Relaxed surfaces of AlNi3 (Pm-3m)

Miller indices refer to the conventional cell with roughly a = 3.5 Å. A slab's termination, or an adsorbate's site, needn't be the most stable one. Unless it was free, the lattice is the bulk crystal's, which may come from another functional.

A (111) slab with O added as an adsorbate (Al4Ni12O, net moment 3.5 μB), relaxed in RPBE with the first 8 atoms held:
17
Lattice="5.0884 0 0 2.5442 4.4067 0 0 0 20.212" pbc="T T F"
Al 0 0 5.707
Ni 2.544 0 5.8
Ni 1.272 2.204 5.8
Ni 3.817 2.204 5.8
Ni 1.264 0.73 7.82
Ni 3.824 0.73 7.82
Ni 2.544 2.947 7.82
Al 5.088 2.938 7.84
Al 2.544 1.488 9.869
Ni 5.088 1.462 9.925
Ni 3.801 3.68 9.882
Ni 6.375 3.68 9.882
Ni 2.544 0.013 11.841
Al 5.088 0.073 12.038
Ni 3.85 2.202 11.984
Ni 6.327 2.202 11.984
O 2.544 3.01 13.098

A (111) slab with O added as an adsorbate (Al4Ni12O, net moment 3 μB), relaxed in RPBE with the first 8 atoms held:
17
Lattice="5.0884 0 0 2.5442 4.4067 0 0 0 20.212" pbc="T T F"
Al 0 0 5.707
Ni 2.544 0 5.8
Ni 1.272 2.204 5.8
Ni 3.817 2.204 5.8
Ni 1.264 0.73 7.82
Ni 3.824 0.73 7.82
Ni 2.544 2.947 7.82
Al 5.088 2.938 7.84
Ni 5.093 1.441 9.896
Al 2.537 1.465 9.871
Ni 3.794 3.69 9.896
Ni 6.356 3.669 9.875
Ni 3.787 2.187 11.848
Ni 2.477 0.004 11.989
Ni 1.242 2.143 11.989
Al 0.028 0.016 12.051
O 6.372 3.679 13.084

A (111) slab with CO added as an adsorbate (Al4CNi12O, net moment 1.8 μB), relaxed in RPBE with the first 8 atoms held:
18
Lattice="5.0884 0 0 2.5442 4.4067 0 0 0 20.212" pbc="T T F"
Al 0 0 5.707
Ni 2.544 0 5.8
Ni 1.272 2.204 5.8
Ni 3.817 2.204 5.8
Ni 1.264 0.73 7.82
Ni 3.824 0.73 7.82
Ni 2.544 2.947 7.82
Al 5.088 2.938 7.84
Al 2.544 1.469 9.879
Ni 5.088 1.468 9.895
Ni 3.815 3.672 9.895
Ni 6.361 3.672 9.895
Al 2.544 4.406 11.923
Ni 2.543 0.016 11.977
Ni 1.286 2.195 11.978
Ni 3.801 2.195 11.978
C 2.544 1.468 13.307
O 2.544 1.468 14.496
